Relaxed structures from a DFT study of the reaction In (adatom) + Sb (top layer) → In (top layer) + Sb (adatom) (incorporation of an adatom) on clean Si(001)-2×1, with its top layer of Sb

They can include metastable forms, forms that only their symmetry keeps from distorting, and reference structures, such as a clean host or a free molecule. Many lattices were held, and may come from another functional. Learned potentials proposed many of the starting structures, and made any amorphous part.

A slab (32 H, 1 In, 16 Sb and 96 Si atoms, net moment 1 μB), relaxed in r2SCAN+rVV10 with the first 64 atoms held:
145
Lattice="15.3748 0 0 0 15.3748 0 0 0 25" pbc="T T F"
H 1.922 0.789 6
H 5.766 0.789 6
H 9.609 0.789 6
H 13.453 0.789 6
H 1.922 3.055 6
H 5.766 3.055 6
H 9.609 3.055 6
H 13.453 3.055 6
H 1.922 4.633 6
H 5.766 4.633 6
H 9.609 4.633 6
H 13.453 4.633 6
H 1.922 6.899 6
H 5.766 6.899 6
H 9.609 6.899 6
H 13.453 6.899 6
H 1.922 8.476 6
H 5.766 8.476 6
H 9.609 8.476 6
H 13.453 8.476 6
H 1.922 10.742 6
H 5.766 10.742 6
H 9.609 10.742 6
H 13.453 10.742 6
H 1.922 12.32 6
H 5.766 12.32 6
H 9.609 12.32 6
H 13.453 12.32 6
H 1.922 14.586 6
H 5.766 14.586 6
H 9.609 14.586 6
H 13.453 14.586 6
Si 1.922 1.922 6.968
Si 5.766 1.922 6.968
Si 9.609 1.922 6.968
Si 13.453 1.922 6.968
Si 1.922 5.766 6.968
Si 5.766 5.766 6.968
Si 9.609 5.766 6.968
Si 13.453 5.766 6.968
Si 1.922 9.609 6.968
Si 5.766 9.609 6.968
Si 9.609 9.609 6.968
Si 13.453 9.609 6.968
Si 1.922 13.453 6.968
Si 5.766 13.453 6.968
Si 9.609 13.453 6.968
Si 13.453 13.453 6.968
Si 0 1.922 8.327
Si 3.844 1.922 8.327
Si 7.687 1.922 8.327
Si 11.531 1.922 8.327
Si 0 5.766 8.327
Si 3.844 5.766 8.327
Si 7.687 5.766 8.327
Si 11.531 5.766 8.327
Si 0 9.609 8.327
Si 3.844 9.609 8.327
Si 7.687 9.609 8.327
Si 11.531 9.609 8.327
Si 0 13.453 8.327
Si 3.844 13.453 8.327
Si 7.687 13.453 8.327
Si 11.531 13.453 8.327
Si 3.869 0 9.683
Si 7.661 0 9.683
Si 11.559 0.001 9.681
Si 15.346 0.001 9.681
Si 3.868 3.842 9.686
Si 7.664 3.842 9.687
Si 11.551 3.845 9.679
Si 15.355 3.846 9.678
Si 3.872 7.687 9.682
Si 7.66 7.687 9.683
Si 11.559 7.688 9.683
Si 15.346 7.688 9.683
Si 3.868 11.532 9.683
Si 7.663 11.532 9.684
Si 11.553 11.528 9.676
Si 15.352 11.528 9.676
Si 1.92 0.005 10.97
Si 9.61 0.005 10.971
Si 1.921 3.831 10.982
Si 9.611 3.829 10.983
Si 1.922 7.687 10.969
Si 9.609 7.687 10.97
Si 1.919 11.541 10.975
Si 9.612 11.541 10.976
Si 5.765 0.003 11.108
Si 13.452 0.004 11.106
Si 5.766 3.842 11.109
Si 13.453 3.859 11.083
Si 5.766 7.684 11.11
Si 13.452 7.688 11.113
Si 5.765 11.531 11.104
Si 13.452 11.517 11.082
Si 1.917 1.908 12.318
Si 9.613 1.907 12.32
Si 1.922 5.763 12.288
Si 9.611 5.762 12.288
Si 1.921 9.614 12.288
Si 9.61 9.614 12.288
Si 1.904 13.466 12.299
Si 9.625 13.466 12.3
Si 5.766 1.923 12.508
Si 13.452 1.953 12.471
Si 5.767 5.762 12.51
Si 13.453 5.763 12.503
Si 5.766 9.61 12.503
Si 13.453 9.613 12.503
Si 13.451 13.426 12.464
Si 5.766 13.451 12.497
Si 0.069 1.917 13.738
Si 11.462 1.916 13.74
Si 0.107 5.761 13.737
Si 3.736 5.761 13.739
Si 7.798 5.76 13.74
Si 11.426 5.761 13.738
Si 0.107 9.614 13.739
Si 3.74 9.6 13.735
Si 7.792 9.6 13.736
Si 11.425 9.615 13.739
Si 0.067 13.465 13.732
Si 3.736 13.469 13.733
Si 7.793 13.47 13.736
Si 11.463 13.467 13.734
Si 3.749 1.92 13.758
Si 7.781 1.917 13.76
Sb 0.135 0.001 15.44
Sb 11.407 0.001 15.443
Sb 0.437 3.838 15.428
Sb 3.394 3.845 15.438
Sb 8.138 3.844 15.438
Sb 11.095 3.837 15.429
Sb 0.44 7.687 15.425
Sb 3.398 7.684 15.43
Sb 8.136 7.684 15.43
Sb 11.094 7.688 15.425
Sb 0.426 11.547 15.426
Sb 3.387 11.536 15.411
Sb 8.144 11.536 15.412
Sb 11.105 11.547 15.426
Sb 3.35 15.371 15.42
Sb 8.171 15.369 15.425
In 5.757 13.875 16.868

A slab (32 H, 1 In, 16 Sb and 96 Si atoms, net moment 1 μB), relaxed in r2SCAN+rVV10 with the first 64 atoms held:
145
Lattice="15.3748 0 0 0 15.3748 0 0 0 25" pbc="T T F"
H 1.922 0.789 6
H 5.766 0.789 6
H 9.609 0.789 6
H 13.453 0.789 6
H 1.922 3.055 6
H 5.766 3.055 6
H 9.609 3.055 6
H 13.453 3.055 6
H 1.922 4.633 6
H 5.766 4.633 6
H 9.609 4.633 6
H 13.453 4.633 6
H 1.922 6.899 6
H 5.766 6.899 6
H 9.609 6.899 6
H 13.453 6.899 6
H 1.922 8.476 6
H 5.766 8.476 6
H 9.609 8.476 6
H 13.453 8.476 6
H 1.922 10.742 6
H 5.766 10.742 6
H 9.609 10.742 6
H 13.453 10.742 6
H 1.922 12.32 6
H 5.766 12.32 6
H 9.609 12.32 6
H 13.453 12.32 6
H 1.922 14.586 6
H 5.766 14.586 6
H 9.609 14.586 6
H 13.453 14.586 6
Si 1.922 1.922 6.968
Si 5.766 1.922 6.968
Si 9.609 1.922 6.968
Si 13.453 1.922 6.968
Si 1.922 5.766 6.968
Si 5.766 5.766 6.968
Si 9.609 5.766 6.968
Si 13.453 5.766 6.968
Si 1.922 9.609 6.968
Si 5.766 9.609 6.968
Si 9.609 9.609 6.968
Si 13.453 9.609 6.968
Si 1.922 13.453 6.968
Si 5.766 13.453 6.968
Si 9.609 13.453 6.968
Si 13.453 13.453 6.968
Si 0 1.922 8.327
Si 3.844 1.922 8.327
Si 7.687 1.922 8.327
Si 11.531 1.922 8.327
Si 0 5.766 8.327
Si 3.844 5.766 8.327
Si 7.687 5.766 8.327
Si 11.531 5.766 8.327
Si 0 9.609 8.327
Si 3.844 9.609 8.327
Si 7.687 9.609 8.327
Si 11.531 9.609 8.327
Si 0 13.453 8.327
Si 3.844 13.453 8.327
Si 7.687 13.453 8.327
Si 11.531 13.453 8.327
Si 3.871 0.001 9.68
Si 7.66 0 9.683
Si 11.559 0 9.683
Si 15.347 0.001 9.68
Si 3.871 3.845 9.679
Si 7.66 3.843 9.683
Si 11.559 3.843 9.684
Si 15.348 3.844 9.679
Si 3.871 7.686 9.679
Si 7.659 7.688 9.683
Si 11.56 7.688 9.682
Si 15.348 7.686 9.679
Si 3.872 11.53 9.681
Si 7.661 11.531 9.684
Si 11.557 11.531 9.684
Si 15.346 11.53 9.681
Si 1.922 0.001 10.965
Si 9.609 0.004 10.971
Si 1.922 3.844 10.962
Si 9.61 3.837 10.972
Si 1.922 7.687 10.963
Si 9.61 7.687 10.969
Si 1.922 11.531 10.965
Si 9.609 11.53 10.977
Si 5.763 0.004 11.106
Si 13.456 0.003 11.107
Si 5.762 3.846 11.107
Si 13.456 3.843 11.108
Si 5.763 7.685 11.107
Si 13.457 7.683 11.107
Si 5.765 11.53 11.107
Si 13.453 11.53 11.108
Si 1.923 1.923 12.283
Si 9.611 1.918 12.306
Si 1.923 5.765 12.283
Si 9.611 5.763 12.289
Si 1.922 9.609 12.282
Si 9.609 9.606 12.3
Si 1.922 13.453 12.283
Si 9.61 13.457 12.294
Si 5.762 1.926 12.5
Si 13.456 1.925 12.503
Si 5.766 5.764 12.506
Si 13.454 5.764 12.507
Si 5.759 9.605 12.5
Si 13.462 9.605 12.499
Si 5.761 13.455 12.495
Si 13.457 13.456 12.497
Si 0.109 1.923 13.732
Si 3.736 1.923 13.732
Si 7.78 1.923 13.745
Si 11.438 1.919 13.749
Si 0.11 5.764 13.734
Si 3.736 5.765 13.734
Si 7.794 5.759 13.74
Si 11.426 5.757 13.74
Si 0.112 9.608 13.735
Si 3.734 9.608 13.734
Si 7.781 9.579 13.742
Si 11.44 9.575 13.74
Si 0.108 13.453 13.732
Si 3.736 13.453 13.732
Si 7.782 13.462 13.736
Si 11.435 13.461 13.738
Sb 0.445 0 15.423
Sb 3.402 0 15.423
Sb 0.444 3.843 15.425
Sb 3.402 3.844 15.424
Sb 8.133 3.839 15.436
Sb 11.086 3.838 15.438
Sb 0.444 7.686 15.425
Sb 3.402 7.687 15.425
Sb 8.135 7.673 15.443
Sb 11.086 7.673 15.443
Sb 0.443 11.532 15.423
Sb 3.4 11.531 15.423
Sb 8.154 11.533 15.412
Sb 11.067 11.526 15.408
Sb 8.148 15.362 15.449
Sb 11.05 15.354 15.455
In 9.623 13.238 17.789

A slab (32 H, 1 In, 16 Sb and 96 Si atoms, net moment 1 μB), relaxed in r2SCAN+rVV10 with the first 64 atoms held:
145
Lattice="15.3748 0 0 0 15.3748 0 0 0 25" pbc="T T F"
H 1.922 0.789 6
H 5.766 0.789 6
H 9.609 0.789 6
H 13.453 0.789 6
H 1.922 3.055 6
H 5.766 3.055 6
H 9.609 3.055 6
H 13.453 3.055 6
H 1.922 4.633 6
H 5.766 4.633 6
H 9.609 4.633 6
H 13.453 4.633 6
H 1.922 6.899 6
H 5.766 6.899 6
H 9.609 6.899 6
H 13.453 6.899 6
H 1.922 8.476 6
H 5.766 8.476 6
H 9.609 8.476 6
H 13.453 8.476 6
H 1.922 10.742 6
H 5.766 10.742 6
H 9.609 10.742 6
H 13.453 10.742 6
H 1.922 12.32 6
H 5.766 12.32 6
H 9.609 12.32 6
H 13.453 12.32 6
H 1.922 14.586 6
H 5.766 14.586 6
H 9.609 14.586 6
H 13.453 14.586 6
Si 1.922 1.922 6.968
Si 5.766 1.922 6.968
Si 9.609 1.922 6.968
Si 13.453 1.922 6.968
Si 1.922 5.766 6.968
Si 5.766 5.766 6.968
Si 9.609 5.766 6.968
Si 13.453 5.766 6.968
Si 1.922 9.609 6.968
Si 5.766 9.609 6.968
Si 9.609 9.609 6.968
Si 13.453 9.609 6.968
Si 1.922 13.453 6.968
Si 5.766 13.453 6.968
Si 9.609 13.453 6.968
Si 13.453 13.453 6.968
Si 0 1.922 8.327
Si 3.844 1.922 8.327
Si 7.687 1.922 8.327
Si 11.531 1.922 8.327
Si 0 5.766 8.327
Si 3.844 5.766 8.327
Si 7.687 5.766 8.327
Si 11.531 5.766 8.327
Si 0 9.609 8.327
Si 3.844 9.609 8.327
Si 7.687 9.609 8.327
Si 11.531 9.609 8.327
Si 0 13.453 8.327
Si 3.844 13.453 8.327
Si 7.687 13.453 8.327
Si 11.531 13.453 8.327
Si 3.872 0 9.683
Si 7.66 0 9.684
Si 11.558 0 9.684
Si 15.346 0 9.684
Si 3.862 3.838 9.67
Si 7.677 3.848 9.694
Si 11.54 3.849 9.694
Si 15.355 3.838 9.671
Si 3.869 7.687 9.679
Si 7.659 7.688 9.685
Si 11.559 7.688 9.685
Si 15.349 7.687 9.679
Si 3.861 11.537 9.668
Si 7.678 11.525 9.693
Si 11.54 11.526 9.693
Si 15.358 11.537 9.668
Si 1.922 0.001 10.968
Si 9.609 0 10.975
Si 1.922 3.844 10.966
Si 9.609 3.889 11.034
Si 1.922 7.687 10.967
Si 9.609 7.688 10.977
Si 1.922 11.531 10.966
Si 9.609 11.479 11.035
Si 5.767 0.002 11.114
Si 13.451 0.002 11.114
Si 5.757 3.824 11.076
Si 13.46 3.824 11.077
Si 5.761 7.685 11.105
Si 13.457 7.685 11.105
Si 5.755 11.554 11.071
Si 13.463 11.554 11.071
Si 1.922 1.923 12.285
Si 9.61 1.928 12.301
Si 1.922 5.765 12.287
Si 1.923 9.609 12.286
Si 9.609 13.442 12.298
Si 1.922 13.452 12.285
Si 9.609 5.836 12.385
Si 9.61 9.535 12.395
Si 5.736 9.649 12.449
Si 13.484 9.65 12.448
Si 5.764 1.925 12.506
Si 13.455 1.925 12.506
Si 5.748 5.727 12.461
Si 13.47 5.729 12.462
Si 5.761 13.449 12.503
Si 13.458 13.45 12.503
Si 0.109 1.925 13.737
Si 3.735 1.925 13.737
Si 7.791 1.929 13.746
Si 11.428 1.929 13.747
Si 0.098 5.762 13.722
Si 3.746 5.761 13.722
Si 0.101 9.613 13.723
Si 3.743 9.612 13.723
Si 3.734 13.45 13.738
Si 0.11 13.45 13.738
Si 7.79 13.451 13.741
Si 11.429 13.451 13.74
Si 7.714 5.779 13.763
Si 11.503 5.779 13.764
Si 7.693 9.59 13.757
Si 11.528 9.589 13.756
Sb 0.443 0.001 15.425
Sb 3.401 0 15.425
Sb 0.442 3.851 15.423
Sb 3.401 3.851 15.423
Sb 8.131 3.857 15.442
Sb 11.087 3.857 15.441
Sb 0.404 7.687 15.405
Sb 3.441 7.686 15.405
Sb 7.089 7.677 15.395
Sb 12.127 7.677 15.398
Sb 0.443 11.524 15.423
Sb 3.402 11.524 15.423
Sb 8.131 11.515 15.447
Sb 11.092 11.515 15.445
Sb 8.129 15.373 15.434
Sb 11.089 15.373 15.434
In 9.608 8.457 16.569

A slab (32 H, 1 In, 16 Sb and 96 Si atoms, net moment 1 μB), relaxed in r2SCAN+rVV10 with the first 64 atoms held:
145
Lattice="15.3748 0 0 0 15.3748 0 0 0 25" pbc="T T F"
H 1.922 0.789 6
H 5.766 0.789 6
H 9.609 0.789 6
H 13.453 0.789 6
H 1.922 3.055 6
H 5.766 3.055 6
H 9.609 3.055 6
H 13.453 3.055 6
H 1.922 4.633 6
H 5.766 4.633 6
H 9.609 4.633 6
H 13.453 4.633 6
H 1.922 6.899 6
H 5.766 6.899 6
H 9.609 6.899 6
H 13.453 6.899 6
H 1.922 8.476 6
H 5.766 8.476 6
H 9.609 8.476 6
H 13.453 8.476 6
H 1.922 10.742 6
H 5.766 10.742 6
H 9.609 10.742 6
H 13.453 10.742 6
H 1.922 12.32 6
H 5.766 12.32 6
H 9.609 12.32 6
H 13.453 12.32 6
H 1.922 14.586 6
H 5.766 14.586 6
H 9.609 14.586 6
H 13.453 14.586 6
Si 1.922 1.922 6.968
Si 5.766 1.922 6.968
Si 9.609 1.922 6.968
Si 13.453 1.922 6.968
Si 1.922 5.766 6.968
Si 5.766 5.766 6.968
Si 9.609 5.766 6.968
Si 13.453 5.766 6.968
Si 1.922 9.609 6.968
Si 5.766 9.609 6.968
Si 9.609 9.609 6.968
Si 13.453 9.609 6.968
Si 1.922 13.453 6.968
Si 5.766 13.453 6.968
Si 9.609 13.453 6.968
Si 13.453 13.453 6.968
Si 0 1.922 8.327
Si 3.844 1.922 8.327
Si 7.687 1.922 8.327
Si 11.531 1.922 8.327
Si 0 5.766 8.327
Si 3.844 5.766 8.327
Si 7.687 5.766 8.327
Si 11.531 5.766 8.327
Si 0 9.609 8.327
Si 3.844 9.609 8.327
Si 7.687 9.609 8.327
Si 11.531 9.609 8.327
Si 0 13.453 8.327
Si 3.844 13.453 8.327
Si 7.687 13.453 8.327
Si 11.531 13.453 8.327
Si 3.86 0.006 9.673
Si 15.341 -0.001 9.682
Si 3.891 3.848 9.691
Si 7.671 3.847 9.693
Si 11.558 3.846 9.687
Si 15.364 3.837 9.67
Si 3.859 7.677 9.667
Si 7.672 7.69 9.691
Si 11.536 7.692 9.699
Si 15.356 7.681 9.665
Si 3.859 11.537 9.671
Si 7.659 11.528 9.688
Si 11.561 11.533 9.68
Si 15.349 11.536 9.672
Si 7.669 15.371 9.692
Si 11.542 15.37 9.695
Si 1.916 -0.001 10.965
Si 1.934 3.842 10.963
Si 9.615 3.867 10.998
Si 1.92 7.685 10.963
Si 9.596 7.726 11.038
Si 1.917 11.533 10.964
Si 9.616 11.537 10.977
Si 9.604 15.349 11.022
Si 5.753 0.031 11.085
Si 13.474 3.813 11.081
Si 5.787 3.865 11.137
Si 5.751 7.654 11.07
Si 13.467 7.656 11.069
Si 5.746 11.547 11.09
Si 13.461 11.535 11.092
Si 13.445 15.365 11.108
Si 1.928 1.92 12.284
Si 9.615 1.927 12.303
Si 1.942 5.763 12.282
Si 1.907 9.609 12.28
Si 1.907 13.452 12.286
Si 9.611 5.79 12.354
Si 5.686 9.576 12.405
Si 13.49 9.583 12.425
Si 9.606 9.675 12.384
Si 9.598 13.406 12.364
Si 5.773 1.933 12.516
Si 13.461 1.909 12.504
Si 13.499 5.723 12.454
Si 13.437 13.449 12.508
Si 5.734 13.496 12.466
Si 5.808 5.791 12.55
Si 0.115 1.916 13.735
Si 3.739 1.922 13.738
Si 11.436 1.898 13.746
Si 11.514 5.724 13.707
Si 0.124 5.756 13.722
Si 3.752 5.772 13.739
Si 0.091 9.606 13.719
Si 3.719 9.607 13.722
Si 11.552 9.558 13.727
Si 7.619 9.784 13.673
Si 0.089 13.447 13.733
Si 3.725 13.456 13.728
Si 7.718 13.519 13.748
Si 7.803 1.958 13.756
Si 11.437 13.395 13.799
Si 7.816 5.858 13.863
In 8.783 7.976 15.164
Sb 0.448 3.843 15.421
Sb 3.405 3.847 15.425
Sb 11.127 3.832 15.429
Sb 11.604 7.612 15.43
Sb 0.423 7.684 15.411
Sb 3.39 7.695 15.419
Sb 0.399 11.521 15.414
Sb 3.389 11.529 15.415
Sb 7.095 11.624 15.361
Sb 0.441 15.368 15.425
Sb 3.399 15.371 15.425
Sb 11.091 15.355 15.45
Sb 8.144 0.035 15.453
Sb 8.171 3.864 15.474
Sb 11.761 11.429 15.476
Sb 9.324 10.613 16.792

A slab (32 H, 1 In, 16 Sb and 96 Si atoms, net moment 1 μB), relaxed in r2SCAN+rVV10 with the first 64 atoms held:
145
Lattice="15.3748 0 0 0 15.3748 0 0 0 25" pbc="T T F"
H 1.922 0.789 6
H 5.766 0.789 6
H 9.609 0.789 6
H 13.453 0.789 6
H 1.922 3.055 6
H 5.766 3.055 6
H 9.609 3.055 6
H 13.453 3.055 6
H 1.922 4.633 6
H 5.766 4.633 6
H 9.609 4.633 6
H 13.453 4.633 6
H 1.922 6.899 6
H 5.766 6.899 6
H 9.609 6.899 6
H 13.453 6.899 6
H 1.922 8.476 6
H 5.766 8.476 6
H 9.609 8.476 6
H 13.453 8.476 6
H 1.922 10.742 6
H 5.766 10.742 6
H 9.609 10.742 6
H 13.453 10.742 6
H 1.922 12.32 6
H 5.766 12.32 6
H 9.609 12.32 6
H 13.453 12.32 6
H 1.922 14.586 6
H 5.766 14.586 6
H 9.609 14.586 6
H 13.453 14.586 6
Si 1.922 1.922 6.968
Si 5.766 1.922 6.968
Si 9.609 1.922 6.968
Si 13.453 1.922 6.968
Si 1.922 5.766 6.968
Si 5.766 5.766 6.968
Si 9.609 5.766 6.968
Si 13.453 5.766 6.968
Si 1.922 9.609 6.968
Si 5.766 9.609 6.968
Si 9.609 9.609 6.968
Si 13.453 9.609 6.968
Si 1.922 13.453 6.968
Si 5.766 13.453 6.968
Si 9.609 13.453 6.968
Si 13.453 13.453 6.968
Si 0 1.922 8.327
Si 3.844 1.922 8.327
Si 7.687 1.922 8.327
Si 11.531 1.922 8.327
Si 0 5.766 8.327
Si 3.844 5.766 8.327
Si 7.687 5.766 8.327
Si 11.531 5.766 8.327
Si 0 9.609 8.327
Si 3.844 9.609 8.327
Si 7.687 9.609 8.327
Si 11.531 9.609 8.327
Si 0 13.453 8.327
Si 3.844 13.453 8.327
Si 7.687 13.453 8.327
Si 11.531 13.453 8.327
Si 7.66 0.001 9.683
Si 11.563 0 9.679
Si 15.351 -0.001 9.679
Si 3.841 3.834 9.665
Si 7.661 3.847 9.687
Si 15.335 3.841 9.675
Si 11.521 3.857 9.708
Si 3.872 7.686 9.683
Si 7.663 7.686 9.687
Si 11.548 7.682 9.694
Si 15.347 7.688 9.679
Si 3.886 11.529 9.683
Si 7.677 11.53 9.686
Si 11.579 11.537 9.668
Si 15.371 11.534 9.675
Si 3.872 15.373 9.681
Si 9.614 0.023 10.963
Si 1.903 3.839 10.967
Si 9.57 3.916 11.047
Si 1.921 7.684 10.967
Si 9.598 7.711 11.001
Si 1.941 11.518 10.973
Si 9.644 11.551 10.957
Si 1.924 15.369 10.967
Si 13.459 -0.001 11.104
Si 5.735 3.794 11.057
Si 13.441 3.839 11.095
Si 5.768 7.668 11.109
Si 13.455 7.693 11.104
Si 5.781 11.51 11.111
Si 13.477 11.548 11.083
Si 5.765 15.356 11.111
Si 1.917 1.917 12.286
Si 9.608 1.943 12.295
Si 1.888 5.763 12.285
Si 1.947 9.595 12.302
Si 9.647 9.65 12.293
Si 1.932 13.445 12.286
Si 9.624 13.47 12.279
Si 5.703 5.69 12.43
Si 9.55 5.86 12.435
Si 5.751 1.905 12.501
Si 13.457 1.919 12.495
Si 13.446 5.755 12.48
Si 5.797 9.589 12.513
Si 13.491 9.64 12.468
Si 5.774 13.433 12.508
Si 13.467 13.455 12.5
Si 0.103 1.919 13.735
Si 3.728 1.915 13.741
Si 7.784 1.854 13.73
Si 11.436 1.928 13.731
Si 3.716 5.737 13.71
Si 0.076 5.77 13.739
Si 0.117 9.603 13.732
Si 3.773 9.599 13.747
Si 7.83 9.626 13.723
Si 11.503 9.626 13.723
Si 0.118 13.446 13.735
Si 3.744 13.441 13.739
Si 7.81 13.436 13.728
Si 11.437 13.462 13.73
Si 7.596 5.633 13.824
Si 11.465 5.799 13.769
In 8.749 7.858 15.348
Sb 11.095 0.005 15.425
Sb 0.422 3.843 15.423
Sb 3.384 3.842 15.428
Sb 11.172 3.845 15.431
Sb 0.381 7.688 15.426
Sb 3.463 7.653 15.415
Sb 0.452 11.522 15.425
Sb 3.409 11.521 15.433
Sb 8.152 11.535 15.429
Sb 11.113 11.54 15.421
Sb 8.135 15.335 15.432
Sb 0.443 15.369 15.424
Sb 3.401 15.366 15.428
Sb 8.216 3.728 15.47
Sb 11.576 7.733 15.48
Sb 6.498 6.484 16.098

A slab (32 H, 1 In, 16 Sb and 96 Si atoms, net moment 1 μB), relaxed in r2SCAN+rVV10 with the first 64 atoms held:
145
Lattice="15.3748 0 0 0 15.3748 0 0 0 25" pbc="T T F"
H 1.922 0.789 6
H 5.766 0.789 6
H 9.609 0.789 6
H 13.453 0.789 6
H 1.922 3.055 6
H 5.766 3.055 6
H 9.609 3.055 6
H 13.453 3.055 6
H 1.922 4.633 6
H 5.766 4.633 6
H 9.609 4.633 6
H 13.453 4.633 6
H 1.922 6.899 6
H 5.766 6.899 6
H 9.609 6.899 6
H 13.453 6.899 6
H 1.922 8.476 6
H 5.766 8.476 6
H 9.609 8.476 6
H 13.453 8.476 6
H 1.922 10.742 6
H 5.766 10.742 6
H 9.609 10.742 6
H 13.453 10.742 6
H 1.922 12.32 6
H 5.766 12.32 6
H 9.609 12.32 6
H 13.453 12.32 6
H 1.922 14.586 6
H 5.766 14.586 6
H 9.609 14.586 6
H 13.453 14.586 6
Si 1.922 1.922 6.968
Si 5.766 1.922 6.968
Si 9.609 1.922 6.968
Si 13.453 1.922 6.968
Si 1.922 5.766 6.968
Si 5.766 5.766 6.968
Si 9.609 5.766 6.968
Si 13.453 5.766 6.968
Si 1.922 9.609 6.968
Si 5.766 9.609 6.968
Si 9.609 9.609 6.968
Si 13.453 9.609 6.968
Si 1.922 13.453 6.968
Si 5.766 13.453 6.968
Si 9.609 13.453 6.968
Si 13.453 13.453 6.968
Si 0 1.922 8.327
Si 3.844 1.922 8.327
Si 7.687 1.922 8.327
Si 11.531 1.922 8.327
Si 0 5.766 8.327
Si 3.844 5.766 8.327
Si 7.687 5.766 8.327
Si 11.531 5.766 8.327
Si 0 9.609 8.327
Si 3.844 9.609 8.327
Si 7.687 9.609 8.327
Si 11.531 9.609 8.327
Si 0 13.453 8.327
Si 3.844 13.453 8.327
Si 7.687 13.453 8.327
Si 11.531 13.453 8.327
Si 3.872 0 9.684
Si 7.658 0 9.684
Si 11.563 0 9.682
Si 15.349 0 9.684
Si 3.852 3.842 9.681
Si 7.672 3.839 9.673
Si 11.559 3.838 9.67
Si 15.363 3.848 9.692
Si 3.875 7.687 9.685
Si 7.663 7.687 9.683
Si 11.542 7.687 9.694
Si 15.34 7.687 9.684
Si 3.852 11.533 9.681
Si 7.672 11.535 9.673
Si 11.558 11.536 9.671
Si 15.362 11.527 9.692
Si 1.924 0 10.974
Si 9.611 0 10.963
Si 9.621 3.843 10.965
Si 1.925 3.878 11.018
Si 1.92 7.687 10.965
Si 9.592 7.688 10.998
Si 1.925 11.497 11.017
Si 9.621 11.532 10.966
Si 5.763 0 11.116
Si 13.457 0 11.114
Si 5.764 3.81 11.061
Si 13.449 3.828 11.087
Si 5.775 7.687 11.109
Si 13.443 7.687 11.112
Si 13.449 11.546 11.088
Si 5.764 11.564 11.062
Si 1.925 1.928 12.299
Si 9.614 1.921 12.283
Si 9.596 5.745 12.313
Si 9.595 9.629 12.315
Si 1.925 13.448 12.298
Si 9.614 13.454 12.284
Si 5.765 5.706 12.436
Si 1.924 5.824 12.358
Si 1.923 9.552 12.356
Si 5.764 9.668 12.437
Si 5.767 1.923 12.507
Si 13.456 1.923 12.508
Si 13.433 5.734 12.476
Si 13.434 9.639 12.476
Si 5.768 13.452 12.507
Si 13.456 13.451 12.507
Si 0.109 1.929 13.747
Si 3.741 1.93 13.748
Si 7.801 1.907 13.734
Si 11.426 1.923 13.736
Si 7.727 5.615 13.717
Si 0.048 5.766 13.745
Si 3.807 5.761 13.738
Si 0.05 9.609 13.745
Si 3.804 9.613 13.738
Si 7.726 9.759 13.718
Si 0.109 13.447 13.746
Si 3.74 13.444 13.747
Si 7.801 13.468 13.735
Si 11.427 13.452 13.736
Si 11.438 5.775 13.755
Si 11.439 9.6 13.756
In 8.517 7.687 14.9
Sb 0.447 0 15.434
Sb 3.405 0 15.434
Sb 8.133 0 15.42
Sb 11.092 0 15.425
Sb 11.091 3.839 15.433
Sb 0.448 3.857 15.44
Sb 3.395 3.861 15.442
Sb 4.36 7.687 15.358
Sb 15.047 7.688 15.419
Sb 0.447 11.519 15.439
Sb 3.395 11.513 15.441
Sb 11.092 11.536 15.433
Sb 8.131 3.782 15.457
Sb 11.311 7.687 15.501
Sb 8.132 11.593 15.458
Sb 2.044 7.639 16.988
